Relaxed structures: R-3m B6O(01-12) on P63mc ZnO(11-20)

1 cell of B6O(01-12) on 1 of ZnO(11-20), with [01-1-1] along [0001]; the film is strained by +4.2% and +1.4% in the plane and −1.2% along its normal. The learned potential PET-MAD placed the film on the substrate, for up to three pairs of terminations. DFT then relaxed up to 6 Å on each side of the interface, with the rest of the substrate held and the rest of the film rigid, and the same atoms of each slab alone.

The interface (60 B, 38 O and 28 Zn atoms), relaxed in r2SCAN+rVV10:
126
Lattice="5.2019 0 0 0 5.5981 0 0 0 53.76" pbc="T T F"
O 3.242 0.98 7.05
O 0.642 4.628 7.052
Zn 5.065 0.711 7.295
Zn 2.465 4.895 7.298
Zn 2.601 1.911 8.62
Zn 0 3.692 8.619
O 0.631 1.843 8.671
O 3.232 3.761 8.67
O 3.218 0.95 10.268
Zn 5.193 0.916 10.301
O 0.618 4.651 10.268
Zn 2.592 4.683 10.303
O 0.627 1.866 11.89
Zn 2.603 1.866 11.89
Zn 0.002 3.732 11.89
O 3.228 3.732 11.89
Zn 0.002 0.933 13.506
O 3.228 0.933 13.506
O 0.627 4.665 13.506
Zn 2.603 4.665 13.506
O 0.627 1.866 15.122
Zn 2.603 1.866 15.122
Zn 0.002 3.732 15.122
O 3.228 3.732 15.122
Zn 0.002 0.933 16.738
O 3.228 0.933 16.738
O 0.627 4.665 16.738
Zn 2.603 4.665 16.738
O 0.627 1.866 18.355
Zn 2.603 1.866 18.355
Zn 0.002 3.732 18.355
O 3.228 3.732 18.355
Zn 0.002 0.933 19.97
O 3.228 0.933 19.97
O 0.627 4.665 19.97
Zn 2.603 4.665 19.97
O 0.627 1.866 21.587
Zn 2.603 1.866 21.587
Zn 0.002 3.732 21.587
O 3.228 3.732 21.587
O 3.232 0.877 23.141
Zn 5.195 0.916 23.169
Zn 2.594 4.62 23.234
O 0.614 4.653 23.23
Zn 2.621 1.806 24.749
O 0.653 1.922 24.733
Zn 5.139 3.757 24.843
O 3.174 3.667 24.877
O 3.333 0.675 26.154
Zn 0.152 0.977 26.313
Zn 2.445 4.499 26.521
O 0.51 4.683 26.503
O 0.028 2.112 27.933
Zn 3.283 1.227 27.959
Zn 4.763 4.123 28.11
O 2.872 3.674 28.28
B 0.705 2.12 29.224
B 2.258 3.072 29.464
B 2.214 1.301 29.57
O 0.164 4.947 29.843
B 0.715 0.667 30.271
B 0.734 3.652 30.284
B 3.223 2.187 30.735
B 4.939 2.163 30.743
B 2.228 0.714 31.199
B 2.243 3.641 31.18
O 2.83 4.975 31.607
B 0.68 1.254 31.974
B 0.692 3.072 31.967
B 2.224 2.174 32.235
B 3.585 4.969 32.893
B 5.12 0.28 33.146
B 5.122 4.059 33.14
O 2.976 2.171 33.527
B 3.573 0.823 33.939
B 3.57 3.517 33.938
B 0.862 4.969 34.373
B 2.58 4.969 34.407
B 5.072 0.821 34.841
B 5.072 3.519 34.844
O 0.465 2.169 35.259
B 3.524 0.279 35.636
B 3.528 4.059 35.632
B 5.069 4.969 35.891
B 1.223 2.169 36.552
B 2.767 1.261 36.809
B 2.768 3.076 36.807
O 0.627 4.968 37.183
B 1.22 0.718 37.6
B 1.224 3.622 37.6
B 3.714 2.17 38.035
B 0.231 2.17 38.069
B 2.722 0.72 38.506
B 2.723 3.62 38.502
O 3.317 4.968 38.921
B 1.178 1.26 39.294
B 1.174 3.078 39.297
B 2.72 2.17 39.553
B 4.076 4.968 40.214
B 0.419 0.277 40.469
B 0.418 4.06 40.471
O 3.479 2.169 40.844
B 4.076 0.823 41.262
B 4.073 3.517 41.262
B 1.365 4.969 41.696
B 3.083 4.969 41.731
B 0.373 0.821 42.164
B 0.373 3.519 42.168
O 0.977 2.169 42.572
B 4.017 0.287 42.96
B 4.019 4.054 42.959
B 0.357 4.969 43.197
B 1.726 2.171 43.868
B 3.264 1.278 44.123
B 3.263 3.065 44.122
O 1.131 4.969 44.474
B 1.712 0.69 44.891
B 1.716 3.652 44.888
B 0.7 2.173 45.389
B 4.238 2.172 45.359
B 3.278 0.631 45.818
B 3.276 3.709 45.819
O 3.835 4.971 46.146
B 1.787 1.363 46.48
B 1.788 2.98 46.476
B 3.17 2.173 46.736

The strained slab of R-3m B6O(01-12) alone (60 B and 10 O atoms), relaxed in r2SCAN+rVV10:
70
Lattice="5.2019 0 0 0 5.5981 0 0 0 30.72" pbc="T T F"
B 0.773 2.188 6.687
B 2.134 1.39 6.927
B 2.134 2.986 6.927
O 0.118 4.987 7.229
B 0.655 0.646 7.574
B 0.655 3.729 7.575
B 3.22 2.188 8.036
B 4.893 2.188 8.057
B 2.217 0.708 8.507
B 2.217 3.667 8.508
O 2.808 4.987 8.925
B 0.663 1.289 9.275
B 0.663 3.086 9.276
B 2.203 2.187 9.54
B 3.573 4.987 10.204
B 5.109 0.298 10.45
B 5.108 4.076 10.451
O 2.963 2.187 10.829
B 3.561 0.841 11.246
B 3.557 3.535 11.245
B 0.849 4.987 11.68
B 2.567 4.987 11.715
B 5.059 0.839 12.148
B 5.059 3.537 12.152
O 0.452 2.187 12.566
B 3.511 0.297 12.943
B 3.515 4.077 12.94
B 5.057 4.987 13.198
B 1.21 2.187 13.86
B 2.754 1.279 14.116
B 2.755 3.094 14.114
O 0.614 4.987 14.49
B 1.208 0.736 14.907
B 1.211 3.64 14.908
B 3.701 2.188 15.342
B 0.218 2.188 15.377
B 2.709 0.738 15.813
B 2.71 3.638 15.81
O 3.304 4.986 16.228
B 1.165 1.278 16.602
B 1.161 3.096 16.605
B 2.707 2.188 16.86
B 4.063 4.986 17.521
B 0.406 0.295 17.776
B 0.405 4.078 17.778
O 3.466 2.187 18.152
B 4.064 0.841 18.57
B 4.06 3.535 18.569
B 1.352 4.987 19.004
B 3.07 4.987 19.038
B 0.361 0.839 19.472
B 0.36 3.537 19.475
O 0.964 2.187 19.879
B 4.004 0.305 20.268
B 4.006 4.072 20.267
B 0.345 4.987 20.505
B 1.713 2.189 21.175
B 3.251 1.296 21.431
B 3.25 3.083 21.43
O 1.118 4.987 21.782
B 1.7 0.708 22.199
B 1.703 3.67 22.196
B 0.687 2.191 22.697
B 4.225 2.19 22.667
B 3.265 0.649 23.125
B 3.264 3.727 23.126
O 3.822 4.989 23.453
B 1.774 1.381 23.788
B 1.775 2.998 23.783
B 3.157 2.191 24.044
